Relaxed structures from a DFT study of Cr(CO)6 adsorbed on β-Si3N4(0001) with 6.0 NH2 and 6.0 NH per nm²

They can include metastable forms and reference structures, such as a clean host or a free molecule. Learned potentials proposed many of the starting structures, and made any amorphous part.

A slab (C6CrH45N69O6Si45), relaxed in r2SCAN+rVV10 with the first 60 atoms held:
172
Lattice="13.1581 0 0 -6.5791 11.3953 0 0 0 30" pbc="T T F"
H 10.907 0.976 5
H 6.859 1.361 5
H 1.971 1.461 5
H 4.328 4.775 5
H 0.28 5.159 5
H 8.55 5.26 5
H -2.251 8.573 5
H 6.859 8.957 5
H 1.971 9.058 5
H 4.546 1.866 5.36
H -0.657 2.727 5.36
H 9.268 3.005 5.359
H -2.033 5.664 5.36
H 5.922 6.525 5.36
H 2.689 6.803 5.359
H 4.546 9.463 5.36
H -0.657 10.323 5.36
H -3.89 10.602 5.359
N 8.772 0 6.197
Si 10.487 0.212 6.197
Si 7.731 1.379 6.197
Si 1.52 2.207 6.197
N -0.203 2.392 6.197
N 4.609 2.426 6.197
N 8.752 2.779 6.197
N 2.193 3.798 6.197
Si 3.908 4.011 6.197
Si 1.152 5.177 6.197
Si 8.099 6.006 6.197
N -1.97 6.225 6.197
N 6.376 6.191 6.197
N 2.173 6.577 6.197
N -4.386 7.597 6.197
Si -2.672 7.809 6.197
Si 7.731 8.975 6.197
Si 1.52 9.804 6.197
N -0.203 9.989 6.197
N 4.609 10.023 6.197
N -4.406 10.375 6.197
N 4.386 0 7.649
N 10.985 1.02 7.649
N 1.97 1.372 7.649
N 6.782 1.406 7.649
Si 5.059 1.591 7.649
Si -1.152 2.42 7.649
Si 9.251 3.586 7.649
N -2.193 3.799 7.649
N 4.406 4.818 7.649
N 0.203 5.205 7.649
N 8.549 5.171 7.649
Si -1.52 5.389 7.649
Si 5.427 6.218 7.649
Si 2.672 7.384 7.649
N 4.386 7.597 7.649
N -2.173 8.617 7.649
N 1.97 8.969 7.649
N 6.782 9.003 7.649
Si 5.059 9.188 7.649
Si -1.152 10.017 7.649
Si -3.908 11.183 7.649
N 8.772 0 9.131
Si 10.493 0.201 9.102
Si 7.737 1.39 9.102
Si 1.506 2.208 9.102
N -0.219 2.391 9.095
N 4.617 2.412 9.096
N 8.759 2.792 9.095
N 2.193 3.798 9.131
Si 3.914 3.999 9.102
Si 1.159 5.188 9.102
Si 8.085 6.006 9.102
N -1.962 6.212 9.095
N 6.361 6.19 9.094
N 2.18 6.59 9.094
N -4.386 7.597 9.131
Si -2.665 7.798 9.102
Si 7.738 8.987 9.102
Si 1.506 9.805 9.102
N -0.219 9.989 9.096
N 4.617 10.011 9.094
N -4.398 10.389 9.096
N 10.989 1.004 10.556
N 1.954 1.376 10.557
N 6.793 1.418 10.557
Si 5.073 1.589 10.559
Si -1.163 2.408 10.557
Si 9.246 3.601 10.557
N 4.411 4.802 10.554
N 0.215 5.217 10.556
N 8.533 5.175 10.556
Si -1.505 5.385 10.556
Si 5.416 6.207 10.556
Si 2.667 7.399 10.556
N 4.386 7.597 10.648
N -2.169 8.602 10.557
N 1.952 8.973 10.555
N 6.794 9.017 10.554
Si 5.074 9.184 10.556
Si -1.161 10.006 10.559
Si -3.912 11.197 10.559
N 4.386 0 10.655
N -2.193 3.798 10.65
N -0.157 2.42 11.939
N 4.565 2.457 11.942
N 8.752 2.725 11.939
N 6.423 6.219 11.936
N -2.018 6.251 11.938
N 2.174 6.521 11.936
N -0.156 10.014 11.942
N 4.559 10.05 11.936
N -4.409 10.322 11.943
Si 10.475 0.227 12.018
Si 7.723 1.361 12.018
Si 1.538 2.209 12.018
Si 3.897 4.031 12.02
Si 1.144 5.16 12.018
Si 8.117 6.008 12.018
Si -2.683 7.824 12.017
Si 7.718 8.958 12.02
Si 1.541 9.803 12.02
N 8.771 0 12.184
N 2.193 3.798 12.183
N -4.386 7.598 12.184
H 4.158 1.826 12.632
H 9.511 2.677 12.619
H -0.494 3.102 12.618
H -2.44 5.618 12.618
H 2.935 6.469 12.615
H 6.088 6.903 12.615
H 4.133 9.418 12.615
H -3.659 10.283 12.631
H -0.497 10.682 12.631
N 10.914 1.13 13.427
N 6.724 1.303 13.435
N 2.089 1.374 13.435
N 4.33 4.948 13.417
N 0.142 5.089 13.427
N 8.681 5.178 13.427
N -2.231 8.717 13.434
N 6.704 8.874 13.415
N 2.119 8.967 13.416
H 5.311 5.159 13.54
H 1.809 8.014 13.54
H 6.033 9.619 13.536
H 1.739 0.433 13.558
H 11.894 1.337 13.555
H 6.086 2.078 13.561
H 8.369 4.226 13.558
H -0.528 5.834 13.554
H -1.241 8.887 13.552
H 10.493 0.793 14.281
H 7.256 1.13 14.279
H 1.966 1.92 14.278
H 3.924 4.602 14.275
H 0.643 4.892 14.282
H 8.601 5.713 14.281
H -2.638 8.334 14.278
H 7.206 8.694 14.273
H 2.027 9.494 14.274
O 4.516 2.507 15.649
O -4.454 10.222 15.641
O -0.082 9.996 15.655
C -3.594 10.667 16.247
C 4.462 1.539 16.253
C -0.896 10.523 16.259
Cr -2.209 11.375 17.326
C 5.739 0.673 18.436
C 3.073 0.827 18.414
C -2.303 9.833 18.421
O 6.563 1.088 19.109
O 2.291 1.34 19.07
O -2.36 8.902 19.08

A slab (C6CrH45N69O6Si45), relaxed in r2SCAN+rVV10 with the first 60 atoms held:
172
Lattice="13.1581 0 0 -6.5791 11.3953 0 0 0 30" pbc="T T F"
H 10.907 0.976 5
H 6.859 1.361 5
H 1.971 1.461 5
H 4.328 4.775 5
H 0.28 5.159 5
H 8.55 5.26 5
H -2.251 8.573 5
H 6.859 8.957 5
H 1.971 9.058 5
H 4.546 1.866 5.36
H -0.657 2.727 5.36
H 9.268 3.005 5.359
H -2.033 5.664 5.36
H 5.922 6.525 5.36
H 2.689 6.803 5.359
H 4.546 9.463 5.36
H -0.657 10.323 5.36
H -3.89 10.602 5.359
N 8.772 0 6.197
Si 10.487 0.212 6.197
Si 7.731 1.379 6.197
Si 1.52 2.207 6.197
N -0.203 2.392 6.197
N 4.609 2.426 6.197
N 8.752 2.779 6.197
N 2.193 3.798 6.197
Si 3.908 4.011 6.197
Si 1.152 5.177 6.197
Si 8.099 6.006 6.197
N -1.97 6.225 6.197
N 6.376 6.191 6.197
N 2.173 6.577 6.197
N -4.386 7.597 6.197
Si -2.672 7.809 6.197
Si 7.731 8.975 6.197
Si 1.52 9.804 6.197
N -0.203 9.989 6.197
N 4.609 10.023 6.197
N -4.406 10.375 6.197
N 4.386 0 7.649
N 10.985 1.02 7.649
N 1.97 1.372 7.649
N 6.782 1.406 7.649
Si 5.059 1.591 7.649
Si -1.152 2.42 7.649
Si 9.251 3.586 7.649
N -2.193 3.799 7.649
N 4.406 4.818 7.649
N 0.203 5.205 7.649
N 8.549 5.171 7.649
Si -1.52 5.389 7.649
Si 5.427 6.218 7.649
Si 2.672 7.384 7.649
N 4.386 7.597 7.649
N -2.173 8.617 7.649
N 1.97 8.969 7.649
N 6.782 9.003 7.649
Si 5.059 9.188 7.649
Si -1.152 10.017 7.649
Si -3.908 11.183 7.649
N 8.772 0 9.13
Si 10.493 0.2 9.102
Si 7.738 1.39 9.102
Si 1.505 2.208 9.102
N -0.22 2.393 9.096
N 4.617 2.412 9.095
N 8.76 2.793 9.096
N 2.193 3.799 9.131
Si 3.914 3.998 9.102
Si 1.159 5.189 9.101
Si 8.085 6.006 9.102
N -1.962 6.211 9.096
N 6.361 6.189 9.094
N 2.18 6.59 9.094
N -4.386 7.597 9.13
Si -2.665 7.797 9.102
Si 7.738 8.987 9.102
Si 1.506 9.805 9.102
N -0.22 9.989 9.095
N 4.617 10.01 9.094
N -4.399 10.389 9.095
N 10.991 1.001 10.557
N 1.952 1.378 10.557
N 6.795 1.421 10.557
Si 5.075 1.586 10.557
Si -1.164 2.408 10.558
Si 9.246 3.601 10.558
N 4.412 4.8 10.557
N 0.216 5.218 10.557
N 8.532 5.175 10.558
Si -1.505 5.386 10.558
Si 5.415 6.207 10.555
Si 2.668 7.402 10.554
N 4.386 7.597 10.644
N -2.169 8.598 10.556
N 1.952 8.973 10.555
N 6.795 9.017 10.556
Si 5.075 9.183 10.555
Si -1.163 10.004 10.558
Si -3.913 11.199 10.556
N 4.386 -0.001 10.65
N -2.193 3.799 10.652
N -0.157 2.423 11.94
N 4.564 2.451 11.94
N 8.754 2.726 11.942
N 6.419 6.224 11.937
N -2.017 6.252 11.943
N 2.178 6.523 11.935
N -0.157 10.012 11.939
N 4.563 10.046 11.937
N -4.409 10.326 11.938
Si 10.478 0.222 12.019
Si 7.724 1.362 12.02
Si 1.537 2.209 12.021
Si 3.9 4.025 12.02
Si 1.151 5.161 12.014
Si 8.113 6.012 12.016
Si -2.685 7.826 12.02
Si 7.72 8.963 12.021
Si 1.538 9.804 12.02
N 8.772 -0.001 12.181
N 2.196 3.798 12.184
N -4.388 7.6 12.18
H 4.147 1.819 12.622
H 9.518 2.671 12.617
H -0.5 3.093 12.627
H -2.433 5.622 12.627
H 2.931 6.485 12.621
H 6.081 6.907 12.615
H 4.151 9.414 12.622
H -3.653 10.286 12.62
H -0.499 10.684 12.624
N 10.914 1.123 13.422
N 6.724 1.291 13.428
N 2.097 1.378 13.43
N 4.34 4.927 13.428
N 0.151 5.108 13.428
N 8.657 5.182 13.437
N -2.251 8.729 13.426
N 6.726 8.887 13.431
N 2.102 8.973 13.426
H 8.355 4.221 13.53
H -0.499 5.877 13.527
H 1.777 0.43 13.567
H 11.884 1.351 13.572
H 6.058 2.038 13.565
H 5.319 5.139 13.556
H 1.772 8.029 13.564
H -1.278 8.931 13.6
H 6.059 9.63 13.579
H 10.451 0.854 14.278
H 7.218 1.073 14.282
H 2.033 1.916 14.283
H 3.918 4.597 14.285
H 0.682 4.966 14.278
H 8.461 5.706 14.279
H -2.757 8.495 14.266
H 7.219 8.651 14.281
H 2.025 9.509 14.279
O 10.979 3.693 15.277
O 0.033 7.58 15.721
C -2.109 4.576 15.991
O -4.291 7.474 16.004
C -0.744 6.96 16.284
C -3.423 6.899 16.483
Cr -2 5.963 17.298
C -0.562 5.024 18.097
C 9.92 4.995 18.353
O 0.31 4.456 18.568
C -1.906 7.273 18.658
O 9.172 4.413 18.991
O -1.851 8.059 19.486

A slab (C6CrH45N69O6Si45), relaxed in r2SCAN+rVV10 with the first 60 atoms held:
172
Lattice="13.1581 0 0 -6.5791 11.3953 0 0 0 30" pbc="T T F"
H 10.907 0.976 5
H 6.859 1.361 5
H 1.971 1.461 5
H 4.328 4.775 5
H 0.28 5.159 5
H 8.55 5.26 5
H -2.251 8.573 5
H 6.859 8.957 5
H 1.971 9.058 5
H 4.546 1.866 5.36
H -0.657 2.727 5.36
H 9.268 3.005 5.359
H -2.033 5.664 5.36
H 5.922 6.525 5.36
H 2.689 6.803 5.359
H 4.546 9.463 5.36
H -0.657 10.323 5.36
H -3.89 10.602 5.359
N 8.772 0 6.197
Si 10.487 0.212 6.197
Si 7.731 1.379 6.197
Si 1.52 2.207 6.197
N -0.203 2.392 6.197
N 4.609 2.426 6.197
N 8.752 2.779 6.197
N 2.193 3.798 6.197
Si 3.908 4.011 6.197
Si 1.152 5.177 6.197
Si 8.099 6.006 6.197
N -1.97 6.225 6.197
N 6.376 6.191 6.197
N 2.173 6.577 6.197
N -4.386 7.597 6.197
Si -2.672 7.809 6.197
Si 7.731 8.975 6.197
Si 1.52 9.804 6.197
N -0.203 9.989 6.197
N 4.609 10.023 6.197
N -4.406 10.375 6.197
N 4.386 0 7.649
N 10.985 1.02 7.649
N 1.97 1.372 7.649
N 6.782 1.406 7.649
Si 5.059 1.591 7.649
Si -1.152 2.42 7.649
Si 9.251 3.586 7.649
N -2.193 3.799 7.649
N 4.406 4.818 7.649
N 0.203 5.205 7.649
N 8.549 5.171 7.649
Si -1.52 5.389 7.649
Si 5.427 6.218 7.649
Si 2.672 7.384 7.649
N 4.386 7.597 7.649
N -2.173 8.617 7.649
N 1.97 8.969 7.649
N 6.782 9.003 7.649
Si 5.059 9.188 7.649
Si -1.152 10.017 7.649
Si -3.908 11.183 7.649
N 8.772 0 9.132
Si 10.493 0.201 9.102
Si 7.737 1.39 9.102
Si 1.506 2.207 9.102
N -0.219 2.391 9.095
N 4.616 2.412 9.096
N 8.759 2.792 9.095
N 2.193 3.798 9.131
Si 3.914 3.999 9.102
Si 1.159 5.188 9.102
Si 8.085 6.006 9.102
N -1.961 6.212 9.095
N 6.361 6.19 9.094
N 2.18 6.59 9.094
N -4.386 7.597 9.131
Si -2.665 7.798 9.102
Si 7.738 8.987 9.102
Si 1.506 9.805 9.101
N -0.219 9.99 9.096
N 4.617 10.011 9.094
N -4.397 10.389 9.096
N 10.989 1.004 10.556
N 1.954 1.375 10.557
N 6.793 1.419 10.557
Si 5.073 1.588 10.559
Si -1.163 2.409 10.556
Si 9.246 3.602 10.556
N -2.193 3.799 10.649
N 4.412 4.801 10.554
N 0.215 5.217 10.556
N 8.532 5.175 10.556
Si -1.504 5.385 10.556
Si 5.416 6.207 10.555
Si 2.667 7.399 10.555
N 4.386 7.597 10.646
N -2.168 8.601 10.557
N 1.952 8.972 10.554
N 6.794 9.017 10.554
Si 5.074 9.184 10.555
Si -1.161 10.006 10.559
Si -3.912 11.196 10.559
N 4.386 0 10.655
N -0.158 2.421 11.938
N 4.564 2.456 11.942
N 8.755 2.724 11.938
N 6.423 6.222 11.935
N -2.018 6.25 11.938
N 2.176 6.519 11.935
N -0.155 10.013 11.943
N 4.559 10.049 11.936
N -4.408 10.321 11.942
Si 10.476 0.227 12.018
Si 7.724 1.362 12.017
Si 1.537 2.209 12.018
Si 3.898 4.03 12.02
Si 1.145 5.16 12.018
Si 8.117 6.008 12.018
Si -2.683 7.824 12.017
Si 7.719 8.958 12.02
Si 1.542 9.803 12.019
N 8.771 0 12.183
N 2.194 3.797 12.184
N -4.386 7.598 12.183
H 4.158 1.825 12.633
H 9.513 2.677 12.619
H -0.495 3.101 12.619
H -2.438 5.618 12.619
H 2.936 6.468 12.614
H 6.088 6.905 12.615
H 4.134 9.417 12.614
H -3.66 10.286 12.633
H -0.498 10.68 12.633
N 10.915 1.129 13.427
N 6.725 1.31 13.435
N 2.083 1.37 13.435
N 4.333 4.95 13.415
N 0.144 5.09 13.427
N 8.678 5.176 13.427
N -2.23 8.716 13.435
N 6.707 8.876 13.416
N 2.124 8.966 13.413
H 5.314 5.161 13.534
H 1.815 8.011 13.533
H 6.033 9.62 13.535
H 1.73 0.43 13.555
H 11.896 1.336 13.555
H 6.087 2.086 13.552
H 8.367 4.224 13.554
H -0.526 5.835 13.555
H -1.24 8.881 13.554
H 10.495 0.79 14.282
H 7.262 1.152 14.279
H 1.957 1.915 14.279
H 3.931 4.601 14.273
H 0.646 4.895 14.282
H 8.594 5.709 14.282
H -2.637 8.332 14.278
H 7.211 8.703 14.275
H 2.024 9.488 14.272
O 4.475 2.524 15.599
O -0.06 10.025 15.573
O -4.441 10.223 15.643
C 4.452 1.555 16.202
C -0.87 10.55 16.183
C -3.571 10.67 16.233
Cr -2.165 11.392 17.278
C 5.81 0.716 18.334
C 3.139 0.824 18.407
C -2.202 9.85 18.376
O 6.656 1.15 18.968
O -2.223 8.918 19.037
O 2.37 1.322 19.089

A slab (C6CrH45N69O6Si45), relaxed in r2SCAN+rVV10 with the first 60 atoms held:
172
Lattice="13.1581 0 0 -6.5791 11.3953 0 0 0 30" pbc="T T F"
H 10.907 0.976 5
H 6.859 1.361 5
H 1.971 1.461 5
H 4.328 4.775 5
H 0.28 5.159 5
H 8.55 5.26 5
H -2.251 8.573 5
H 6.859 8.957 5
H 1.971 9.058 5
H 4.546 1.866 5.36
H -0.657 2.727 5.36
H 9.268 3.005 5.359
H -2.033 5.664 5.36
H 5.922 6.525 5.36
H 2.689 6.803 5.359
H 4.546 9.463 5.36
H -0.657 10.323 5.36
H -3.89 10.602 5.359
N 8.772 0 6.197
Si 10.487 0.212 6.197
Si 7.731 1.379 6.197
Si 1.52 2.207 6.197
N -0.203 2.392 6.197
N 4.609 2.426 6.197
N 8.752 2.779 6.197
N 2.193 3.798 6.197
Si 3.908 4.011 6.197
Si 1.152 5.177 6.197
Si 8.099 6.006 6.197
N -1.97 6.225 6.197
N 6.376 6.191 6.197
N 2.173 6.577 6.197
N -4.386 7.597 6.197
Si -2.672 7.809 6.197
Si 7.731 8.975 6.197
Si 1.52 9.804 6.197
N -0.203 9.989 6.197
N 4.609 10.023 6.197
N -4.406 10.375 6.197
N 4.386 0 7.649
N 10.985 1.02 7.649
N 1.97 1.372 7.649
N 6.782 1.406 7.649
Si 5.059 1.591 7.649
Si -1.152 2.42 7.649
Si 9.251 3.586 7.649
N -2.193 3.799 7.649
N 4.406 4.818 7.649
N 0.203 5.205 7.649
N 8.549 5.171 7.649
Si -1.52 5.389 7.649
Si 5.427 6.218 7.649
Si 2.672 7.384 7.649
N 4.386 7.597 7.649
N -2.173 8.617 7.649
N 1.97 8.969 7.649
N 6.782 9.003 7.649
Si 5.059 9.188 7.649
Si -1.152 10.017 7.649
Si -3.908 11.183 7.649
N 8.77 0.001 9.127
Si 10.491 0.199 9.101
Si 7.736 1.39 9.102
Si 1.503 2.206 9.101
N -0.221 2.393 9.097
N 4.619 2.418 9.101
N 8.758 2.792 9.098
N 2.192 3.796 9.123
Si 3.908 4 9.093
Si 1.157 5.187 9.101
Si 8.089 6.005 9.101
N -1.963 6.212 9.093
N 6.361 6.182 9.099
N 2.186 6.585 9.096
N 8.772 7.595 9.124
Si -2.667 7.799 9.101
Si 7.74 8.986 9.102
Si 1.507 9.805 9.1
N -0.219 9.994 9.093
N 4.617 10.008 9.097
N -4.397 10.389 9.095
N -2.179 8.615 10.546
N 1.966 8.97 10.544
N 10.984 1.006 10.553
N 1.953 1.375 10.553
N 6.791 1.421 10.559
Si 5.075 1.595 10.567
Si -1.167 2.409 10.558
Si 9.242 3.597 10.563
N 4.396 4.813 10.551
N 0.212 5.21 10.55
N 8.543 5.175 10.552
Si -1.507 5.39 10.558
Si 5.431 6.206 10.566
Si 2.674 7.397 10.555
N 6.797 9.008 10.554
Si 5.081 9.182 10.559
Si -1.164 10.01 10.554
Si -3.915 11.196 10.56
N 4.385 0.011 10.665
N 10.96 3.799 10.661
N 4.395 7.591 10.664
N -0.17 2.4 11.945
N -1.991 6.278 11.931
N 2.163 6.513 11.927
N -0.15 9.991 11.925
N 4.584 10.054 11.941
N -4.421 10.331 11.941
Si 10.486 0.223 12.017
Si 7.721 1.332 12.021
Si 1.522 2.189 12.02
N 4.58 2.484 11.967
N 8.723 2.728 11.958
Si 3.843 4.02 11.967
Si 1.124 5.159 12.023
Si 8.15 6.016 12.016
N 6.44 6.156 11.951
Si -2.676 7.841 12.016
Si 7.715 8.962 12.027
Si 1.543 9.795 12.009
N 2.168 3.788 12.139
N -4.383 7.61 12.162
N 2.206 11.383 12.157
H 4.122 1.851 12.629
H 9.507 2.633 12.608
H -0.506 3.075 12.631
H -2.401 5.658 12.63
H 4.192 9.419 12.634
H -3.669 10.289 12.629
H -0.491 10.648 12.626
H 2.802 6.628 12.705
H 6.071 6.761 12.684
H 6.411 3.943 13.162
N 10.891 1.137 13.427
N 6.733 1.17 13.423
N 2.121 1.392 13.424
O 4.205 4.904 13.383
N 0.155 5.074 13.438
N 8.805 5.223 13.403
N -2.258 8.743 13.426
N 6.726 8.863 13.433
N 2.1 8.978 13.415
H 8.674 4.233 13.528
H 1.825 0.439 13.581
H 11.865 1.343 13.593
H 5.995 1.815 13.649
H -0.501 5.815 13.63
H -1.281 8.922 13.606
H 6.083 9.616 13.628
H 1.707 8.082 13.657
N 6.11 4.054 14.124
H 2.205 9.541 14.246
H 7.187 0.812 14.25
H 10.433 0.83 14.274
H 2.059 1.94 14.272
H 0.624 4.753 14.274
H 8.739 5.735 14.272
H -2.741 8.462 14.268
H 7.186 8.54 14.273
C 4.976 4.656 14.429
H 6.781 3.863 14.847
O 1.991 3.523 15.868
O 2.777 7.559 15.865
C 3.46 6.642 15.986
C 2.951 4.117 16.103
O 7.025 6.771 16.146
C 6.059 6.161 16.295
Cr 4.493 5.13 16.386
C 5.419 3.606 16.981
O 5.977 2.673 17.355
C 4.134 5.504 18.181
O 3.915 5.731 19.286
